Relaxed structures from a DFT study of interstitial N at the 90° Shockley partial in Si (Fd-3m)

They can include metastable forms and reference structures, such as a clean host or a free molecule. Learned potentials proposed many of the starting structures, and made any amorphous part.

The defect in the dipole's cell (NSi576, charge -1), relaxed in r2SCAN:
577
Lattice="18.8433 -18.9121 -0.0004 21.0148 18.9121 -0.0003 0 0 15.3992" pbc="T T T"
Si 16.544 -15.355 0.018
Si 16.449 -12.993 0.006
Si 23.083 -12.992 0.043
Si 18.665 -12.205 0.019
Si 11.928 -9.845 0.001
Si 25.225 -9.825 0.018
Si 20.85 -9.05 0.004
Si 7.474 -6.657 0.029
Si 29.641 -6.057 0
Si 9.704 -5.787 0.031
Si 29.641 -3.754 0.024
Si 25.423 -2.745 0.011
Si 35.567 0.385 0.015
Si 28.386 2.674 0.013
Si 26.226 6.676 -0.001
Si 26.255 9.056 0.007
Si 28.495 9.856 0.01
Si 21.751 12.211 0.009
Si 23.967 12.996 0.025
Si 23.869 15.356 0.048
Si 19.399 16.167 0.024
Si 21.008 -16.152 0.062
Si 25.255 -12.158 0.05
Si 9.695 -3.371 0.056
Si 5.066 -2.749 0.078
Si 25.726 -0.397 0.061
Si 37.871 -0.393 0.05
Si 2.486 0.403 0.127
Si 8.648 2.898 0.129
Si 4.34 3.568 0.084
Si 4.74 -0.393 0.223
Si 28.012 0.324 0.153
Si 9.095 0.62 0.523
Si 11.361 0.63 1.434
Si 31.935 0.319 1.575
Si 15.742 -0.395 1.727
Si 13.148 -3.472 1.832
Si 15.448 -2.741 1.846
Si 18.002 0.395 1.816
Si 11.775 2.912 1.798
Si 13.991 3.596 1.828
Si 17.686 -16.144 1.947
Si 13.078 -13.017 1.922
Si 19.783 -12.996 1.949
Si 15.308 -12.213 1.926
Si 15.289 -9.841 1.91
Si 21.944 -9.846 1.933
Si 28.517 -9.8 1.901
Si 17.52 -9.058 1.916
Si 10.812 -9.026 1.932
Si 24.14 -9.04 1.94
Si 30.729 -6.804 1.915
Si 17.554 -6.694 1.891
Si 24.16 -6.696 1.924
Si 10.826 -6.621 1.944
Si 13.083 -5.853 1.876
Si 19.785 -5.904 1.903
Si 26.366 -5.928 1.92
Si 32.878 -5.924 1.91
Si 26.436 -3.589 1.933
Si 32.795 -3.568 1.927
Si 19.89 -3.545 1.883
Si 22.122 -2.74 1.905
Si 34.948 -2.744 1.915
Si 22.361 -0.386 1.887
Si 34.356 -0.435 1.89
Si 24.599 0.411 1.929
Si 18.284 2.744 1.853
Si 31.925 2.684 1.864
Si 24.957 2.753 1.914
Si 20.52 3.55 1.883
Si 27.26 3.491 1.932
Si 34.162 3.523 1.911
Si 14.053 5.934 1.867
Si 20.63 5.909 1.895
Si 27.332 5.867 1.929
Si 29.596 6.622 1.918
Si 16.258 6.706 1.877
Si 22.864 6.7 1.913
Si 9.685 6.797 1.883
Si 29.609 9.029 1.932
Si 16.276 9.052 1.894
Si 22.897 9.063 1.921
Si 11.904 9.797 1.899
Si 25.13 9.846 1.934
Si 18.473 9.858 1.906
Si 18.432 12.214 1.914
Si 25.106 12.217 1.948
Si 20.632 13.004 1.93
Si 20.525 15.36 1.942
Si 19.885 -15.352 1.974
Si 21.98 -12.201 1.96
Si 6.318 -5.888 1.958
Si 6.246 -3.515 1.991
Si 28.653 -2.894 1.957
Si 8.466 -2.649 2.015
Si 1.394 -0.402 2.023
Si 38.992 0.405 1.957
Si 5.44 2.768 2.018
Si 7.568 3.66 2.041
Si 7.507 5.99 1.981
Si 22.724 16.15 1.971
Si 28.992 -0.568 2.129
Si 5.813 0.421 2.172
Si 8.09 -0.311 2.378
N 30.659 -0.223 2.652
Si 12.376 -0.303 3.433
Si 14.669 0.405 3.626
Si 12.025 -2.645 3.747
Si 14.997 2.749 3.747
Si 10.774 3.761 3.749
Si 18.633 -9.847 3.845
Si 14.165 -9.05 3.832
Si 27.413 -9.063 3.833
Si 14.195 -6.668 3.806
Si 20.875 -6.697 3.833
Si 27.408 -6.748 3.844
Si 29.629 -6.096 3.842
Si 16.449 -5.903 3.811
Si 23.087 -5.897 3.845
Si 16.549 -3.539 3.781
Si 23.181 -3.543 3.835
Si 18.809 -2.751 3.805
Si 19.069 -0.399 3.76
Si 37.881 -0.394 3.845
Si 21.316 0.41 3.816
Si 35.584 0.384 3.779
Si 21.603 2.76 3.813
Si 35.335 2.753 3.837
Si 30.715 3.35 3.83
Si 17.22 3.539 3.778
Si 23.865 3.55 3.84
Si 30.711 5.776 3.843
Si 17.324 5.896 3.8
Si 23.969 5.912 3.841
Si 10.78 6.065 3.796
Si 13 6.74 3.799
Si 19.539 6.699 3.82
Si 13.001 9.059 3.824
Si 19.569 9.059 3.83
Si 15.192 9.849 3.814
Si 21.785 9.851 3.845
Si 15.152 12.187 3.819
Si 17.329 13.011 3.835
Si 17.224 15.366 3.839
Si 21.005 -16.154 3.904
Si 16.538 -15.357 3.863
Si 16.447 -12.995 3.853
Si 23.08 -12.996 3.891
Si 18.664 -12.207 3.867
Si 25.252 -12.165 3.899
Si 11.925 -9.853 3.853
Si 25.218 -9.834 3.868
Si 20.847 -9.055 3.854
Si 7.475 -6.657 3.879
Si 9.705 -5.787 3.881
Si 29.628 -3.803 3.869
Si 9.696 -3.371 3.906
Si 31.755 -2.921 3.945
Si 25.397 -2.763 3.851
Si 5.066 -2.749 3.923
Si 25.609 -0.411 3.865
Si 27.838 0.313 3.935
Si 28.358 2.647 3.86
Si 4.337 3.565 3.93
Si 26.225 6.677 3.857
Si 32.941 6.658 3.851
Si 26.254 9.057 3.86
Si 28.495 9.855 3.861
Si 21.75 12.211 3.854
Si 23.967 12.997 3.872
Si 23.869 15.357 3.892
Si 19.404 16.165 3.859
Si 2.483 0.401 3.953
Si 8.648 2.898 3.98
Si 4.739 -0.393 4.061
Si 31.043 -0.715 4.308
Si 9.095 0.62 4.374
Si 11.359 0.63 5.285
Si 15.743 -0.395 5.582
Si 11.775 2.911 5.649
Si 17.559 -6.689 5.742
Si 13.083 -5.853 5.726
Si 13.147 -3.472 5.683
Si 19.899 -3.54 5.737
Si 15.448 -2.741 5.698
Si 29.042 -0.669 5.695
Si 18.004 0.395 5.676
Si 18.285 2.745 5.706
Si 20.522 3.549 5.738
Si 13.99 3.596 5.679
Si 14.053 5.934 5.719
Si 20.63 5.909 5.746
Si 16.258 6.707 5.724
Si 9.685 6.799 5.734
Si 16.278 9.052 5.738
Si 17.691 -16.143 5.79
Si 19.888 -15.352 5.819
Si 13.098 -13.008 5.775
Si 19.783 -12.996 5.797
Si 15.322 -12.203 5.776
Si 21.98 -12.203 5.809
Si 21.941 -9.85 5.784
Si 15.296 -9.834 5.76
Si 28.518 -9.798 5.754
Si 17.527 -9.052 5.766
Si 10.813 -9.025 5.782
Si 24.135 -9.047 5.79
Si 30.735 -6.793 5.773
Si 24.15 -6.707 5.774
Si 10.825 -6.62 5.794
Si 32.926 -6.011 5.773
Si 6.317 -5.886 5.807
Si 19.791 -5.899 5.755
Si 26.351 -5.943 5.769
Si 32.881 -3.694 5.813
Si 26.397 -3.612 5.781
Si 6.244 -3.514 5.838
Si 28.606 -2.956 5.779
Si 34.991 -2.76 5.776
Si 22.133 -2.735 5.762
Si 22.388 -0.383 5.753
Si 34.659 -0.402 5.773
Si 24.637 0.405 5.811
Si 32.416 0.361 5.827
Si 39.007 0.407 5.77
Si 24.969 2.749 5.766
Si 31.966 2.687 5.767
Si 27.273 3.48 5.79
Si 34.187 3.536 5.77
Si 27.337 5.86 5.783
Si 7.507 5.992 5.831
Si 29.599 6.622 5.773
Si 22.864 6.699 5.766
Si 29.61 9.029 5.782
Si 22.897 9.063 5.772
Si 11.903 9.806 5.755
Si 25.129 9.846 5.786
Si 18.475 9.856 5.753
Si 18.436 12.211 5.758
Si 25.105 12.217 5.797
Si 20.634 13.005 5.776
Si 20.53 15.362 5.785
Si 22.729 16.152 5.814
Si 8.465 -2.648 5.863
Si 1.403 -0.399 5.851
Si 5.437 2.768 5.866
Si 7.566 3.66 5.89
Si 5.806 0.421 6.016
Si 8.084 -0.311 6.225
Si 12.373 -0.303 7.285
Si 14.666 0.406 7.478
Si 16.552 -3.537 7.632
Si 12.023 -2.645 7.597
Si 19.084 -0.397 7.617
Si 14.996 2.749 7.597
Si 17.219 3.541 7.628
Si 10.771 3.759 7.598
Si 10.778 6.063 7.646
Si 12.997 6.74 7.65
Si 16.567 -15.341 7.714
Si 16.465 -12.981 7.704
Si 23.083 -12.99 7.741
Si 18.678 -12.196 7.717
Si 25.256 -12.156 7.75
Si 11.933 -9.845 7.703
Si 18.642 -9.836 7.696
Si 25.227 -9.822 7.718
Si 14.171 -9.043 7.682
Si 20.856 -9.044 7.704
Si 27.423 -9.041 7.684
Si 7.472 -6.655 7.728
Si 14.198 -6.663 7.656
Si 20.888 -6.685 7.685
Si 27.428 -6.72 7.692
Si 29.646 -6.032 7.694
Si 16.453 -5.899 7.662
Si 23.102 -5.88 7.696
Si 9.703 -5.786 7.73
Si 29.669 -3.724 7.706
Si 23.211 -3.523 7.689
Si 31.81 -2.857 7.698
Si 18.814 -2.749 7.656
Si 25.43 -2.721 7.703
Si 31.411 -0.545 7.749
Si 25.818 -0.381 7.687
Si 38.008 -0.386 7.715
Si 28.189 0.262 7.744
Si 21.339 0.407 7.678
Si 35.784 0.417 7.662
Si 28.425 2.638 7.693
Si 21.611 2.759 7.666
Si 35.376 2.767 7.694
Si 30.747 3.389 7.692
Si 23.876 3.543 7.692
Si 30.728 5.799 7.698
Si 17.323 5.898 7.65
Si 23.972 5.908 7.693
Si 19.538 6.7 7.669
Si 26.228 6.671 7.707
Si 32.957 6.67 7.701
Si 13.001 9.059 7.676
Si 19.569 9.059 7.679
Si 26.255 9.054 7.711
Si 15.205 9.818 7.676
Si 21.784 9.852 7.695
Si 28.493 9.858 7.709
Si 15.18 12.144 7.689
Si 21.751 12.213 7.703
Si 17.347 12.997 7.689
Si 23.966 12.999 7.721
Si 17.257 15.35 7.694
Si 23.869 15.36 7.741
Si 19.432 16.161 7.715
Si 21.006 -16.15 7.754
Si 9.693 -3.37 7.756
Si 5.065 -2.747 7.771
Si 2.478 0.403 7.799
Si 8.644 2.898 7.829
Si 4.339 3.568 7.78
Si 4.734 -0.391 7.907
Si 9.085 0.619 8.224
Si 11.352 0.629 9.135
Si 15.744 -0.395 9.431
Si 13.148 -3.471 9.532
Si 15.449 -2.74 9.548
Si 18.006 0.397 9.524
Si 32.61 0.358 9.487
Si 11.772 2.909 9.498
Si 13.988 3.595 9.528
Si 17.705 -16.135 9.648
Si 13.111 -13.001 9.624
Si 19.793 -12.986 9.649
Si 15.333 -12.196 9.626
Si 15.302 -9.828 9.61
Si 21.954 -9.835 9.633
Si 28.521 -9.793 9.602
Si 10.814 -9.022 9.631
Si 17.532 -9.046 9.616
Si 24.15 -9.024 9.639
Si 30.737 -6.774 9.616
Si 17.564 -6.684 9.592
Si 24.179 -6.677 9.623
Si 10.826 -6.618 9.643
Si 32.928 -5.99 9.602
Si 13.084 -5.851 9.576
Si 19.796 -5.894 9.604
Si 26.385 -5.892 9.616
Si 32.878 -3.666 9.6
Si 19.907 -3.535 9.586
Si 26.47 -3.546 9.623
Si 28.696 -2.852 9.639
Si 35.01 -2.764 9.615
Si 22.145 -2.732 9.609
Si 22.462 -0.387 9.594
Si 34.805 -0.397 9.601
Si 24.745 0.39 9.632
Si 18.285 2.748 9.556
Si 24.993 2.741 9.612
Si 32.007 2.667 9.596
Si 27.298 3.452 9.624
Si 34.209 3.544 9.62
Si 20.523 3.551 9.586
Si 27.349 5.842 9.625
Si 14.052 5.933 9.568
Si 20.63 5.911 9.597
Si 29.6 6.635 9.616
Si 16.26 6.697 9.581
Si 22.864 6.7 9.614
Si 9.685 6.802 9.583
Si 16.285 9.038 9.6
Si 29.609 9.038 9.631
Si 22.896 9.064 9.622
Si 11.903 9.819 9.602
Si 25.128 9.848 9.634
Si 18.479 9.852 9.607
Si 18.445 12.205 9.615
Si 25.102 12.22 9.648
Si 20.642 13.002 9.631
Si 20.543 15.358 9.643
Si 19.899 -15.343 9.674
Si 21.99 -12.191 9.66
Si 6.314 -5.883 9.657
Si 6.24 -3.511 9.69
Si 8.461 -2.647 9.714
Si 29.28 -0.575 9.722
Si 1.435 -0.396 9.723
Si 39.059 0.419 9.659
Si 5.435 2.769 9.717
Si 7.564 3.661 9.74
Si 7.507 5.993 9.681
Si 22.738 16.153 9.671
Si 5.792 0.42 9.871
Si 8.075 -0.311 10.077
Si 12.371 -0.303 11.132
Si 31.413 -0.58 11.184
Si 14.663 0.405 11.324
Si 12.022 -2.645 11.446
Si 14.996 2.748 11.446
Si 10.771 3.761 11.448
Si 18.645 -9.834 11.546
Si 14.171 -9.042 11.531
Si 27.424 -9.037 11.531
Si 14.199 -6.662 11.505
Si 20.892 -6.683 11.533
Si 27.43 -6.715 11.538
Si 29.647 -6.029 11.547
Si 16.454 -5.898 11.51
Si 23.106 -5.878 11.544
Si 16.555 -3.535 11.48
Si 23.219 -3.522 11.535
Si 31.808 -2.872 11.5
Si 18.817 -2.747 11.503
Si 19.099 -0.397 11.455
Si 21.364 0.405 11.504
Si 35.806 0.427 11.539
Si 21.617 2.758 11.51
Si 35.382 2.772 11.548
Si 30.747 3.389 11.511
Si 17.218 3.541 11.48
Si 23.881 3.541 11.531
Si 30.726 5.802 11.531
Si 17.323 5.897 11.507
Si 23.974 5.905 11.537
Si 10.779 6.065 11.495
Si 12.997 6.744 11.498
Si 19.538 6.701 11.521
Si 26.231 6.668 11.545
Si 32.956 6.672 11.545
Si 13.001 9.064 11.521
Si 19.569 9.06 11.534
Si 15.201 9.832 11.522
Si 21.785 9.853 11.547
Si 15.173 12.163 11.529
Si 17.347 12.997 11.539
Si 17.256 15.348 11.541
Si 21.007 -16.149 11.611
Si 16.572 -15.337 11.57
Si 16.468 -12.978 11.556
Si 23.085 -12.989 11.592
Si 18.68 -12.193 11.569
Si 25.257 -12.154 11.6
Si 11.933 -9.843 11.551
Si 25.229 -9.818 11.567
Si 20.859 -9.041 11.554
Si 7.471 -6.651 11.577
Si 9.703 -5.785 11.579
Si 29.663 -3.72 11.566
Si 9.692 -3.369 11.605
Si 5.064 -2.747 11.628
Si 25.443 -2.725 11.551
Si 25.816 -0.385 11.594
Si 38.021 -0.385 11.587
Si 28.155 0.274 11.64
Si 28.419 2.643 11.564
Si 4.34 3.57 11.633
Si 26.255 9.052 11.554
Si 28.491 9.864 11.556
Si 21.75 12.213 11.56
Si 23.966 13 11.576
Si 23.868 15.36 11.6
Si 19.431 16.161 11.567
Si 2.474 0.403 11.681
Si 8.645 2.899 11.679
Si 4.732 -0.391 11.775
Si 9.087 0.62 12.072
Si 11.354 0.629 12.984
Si 32.413 0.342 13.123
Si 15.744 -0.395 13.273
Si 11.773 2.91 13.347
Si 28.52 -9.792 13.45
Si 17.562 -6.687 13.441
Si 32.918 -5.976 13.446
Si 13.083 -5.851 13.425
Si 32.865 -3.646 13.436
Si 13.147 -3.471 13.38
Si 19.907 -3.537 13.433
Si 15.447 -2.74 13.395
Si 22.431 -0.384 13.447
Si 34.661 -0.398 13.383
Si 18.005 0.395 13.359
Si 18.286 2.744 13.402
Si 31.969 2.673 13.417
Si 20.523 3.55 13.429
Si 13.989 3.595 13.376
Si 14.052 5.934 13.415
Si 20.631 5.91 13.444
Si 16.256 6.709 13.432
Si 9.686 6.803 13.432
Si 11.903 9.816 13.45
Si 17.697 -16.14 13.505
Si 19.893 -15.348 13.528
Si 13.097 -13.008 13.471
Si 19.787 -12.992 13.501
Si 15.323 -12.203 13.475
Si 21.984 -12.197 13.512
Si 15.297 -9.833 13.46
Si 21.948 -9.842 13.484
Si 17.528 -9.05 13.465
Si 10.813 -9.021 13.479
Si 24.143 -9.035 13.489
Si 30.736 -6.779 13.465
Si 24.166 -6.691 13.473
Si 10.825 -6.617 13.492
Si 6.317 -5.886 13.509
Si 19.795 -5.897 13.452
Si 26.37 -5.919 13.468
Si 26.434 -3.581 13.479
Si 6.244 -3.513 13.542
Si 28.649 -2.901 13.51
Si 34.994 -2.754 13.45
Si 22.145 -2.733 13.456
Si 24.7 0.401 13.493
Si 24.98 2.75 13.465
Si 27.282 3.481 13.472
Si 34.187 3.534 13.464
Si 27.34 5.862 13.474
Si 7.508 5.994 13.53
Si 29.596 6.64 13.454
Si 22.866 6.699 13.46
Si 29.608 9.041 13.475
Si 16.276 9.056 13.454
Si 22.898 9.063 13.47
Si 25.13 9.845 13.481
Si 18.474 9.856 13.46
Si 18.434 12.21 13.471
Si 25.105 12.217 13.497
Si 20.633 13.005 13.486
Si 20.528 15.362 13.502
Si 22.727 16.153 13.529
Si 8.464 -2.648 13.565
Si 1.404 -0.399 13.6
Si 39.008 0.409 13.554
Si 5.438 2.77 13.569
Si 7.567 3.662 13.591
Si 29.082 -0.608 13.718
Si 5.805 0.422 13.725
Si 8.084 -0.311 13.929
Si 31.26 -0.595 14.86
Si 12.375 -0.303 14.98
Si 14.669 0.405 15.171
Si 16.55 -3.538 15.328
Si 31.76 -2.856 15.326
Si 18.81 -2.751 15.349
Si 12.025 -2.645 15.296
Si 19.071 -0.399 15.299
Si 21.319 0.41 15.344
Si 14.997 2.749 15.294
Si 30.72 3.405 15.349
Si 17.22 3.539 15.326
Si 10.773 3.761 15.297
Si 10.78 6.065 15.343
Si 13 6.739 15.345
Si 18.635 -9.844 15.395
Si 14.167 -9.046 15.38
Si 27.421 -9.049 15.381
Si 14.196 -6.665 15.355
Si 20.882 -6.691 15.383
Si 27.421 -6.729 15.39
Si 16.45 -5.901 15.359
Si 23.096 -5.888 15.395
Si 23.2 -3.532 15.389
Si 21.605 2.761 15.358
Si 35.342 2.756 15.396
Si 23.868 3.55 15.38
Si 30.712 5.811 15.372
Si 17.324 5.896 15.352
Si 23.97 5.912 15.387
Si 19.539 6.7 15.369
Si 32.946 6.67 15.393
Si 13.001 9.058 15.368
Si 19.569 9.059 15.383
Si 15.19 9.855 15.378
Si 21.785 9.85 15.395
Si 15.147 12.196 15.393
Si 17.327 13.011 15.392
Si 17.22 15.365 15.396
